Relaxed crystal structures

IrF3 (R-3c), relaxed in r2SCAN:
{"group": "R-3c", "cell": {"a": 4.941, "c": 13.723}, "sites": [["F", "18e", 0.3302, 0, 0.25], ["Ir", "6b", 0, 0, 0]]}

WO3 (R-3c), relaxed in r2SCAN:
{"group": "R-3c", "cell": {"a": 5.245, "c": 13.153}, "sites": [["O", "18e", 0.4352, 0, 0.25], ["W", "6b", 0, 0, 0]]}

WF3 (R-3c), relaxed in r2SCAN:
{"group": "R-3c", "cell": {"a": 4.994, "c": 15.625}, "sites": [["F", "18e", 0.3643, 0, 0.25], ["W", "6b", 0, 0, 0]]}

Nb3N (R-3c), relaxed in r2SCAN:
{"group": "R-3c", "cell": {"a": 5.251, "c": 14.958}, "sites": [["Nb", "18e", 0.3328, 0, 0.25], ["N", "6b", 0, 0, 0]]}

Nb3C (R-3c), no spin, relaxed in r2SCAN:
{"group": "R-3c", "cell": {"a": 5.286, "c": 15.233}, "sites": [["Nb", "18e", 0.3302, 0, 0.25], ["C", "6b", 0, 0, 0]]}

Mo3C (R-3c), relaxed in r2SCAN:
{"group": "R-3c", "cell": {"a": 5.105, "c": 14.172}, "sites": [["Mo", "18e", 0.3221, 0, 0.25], ["C", "6b", 0, 0, 0]]}
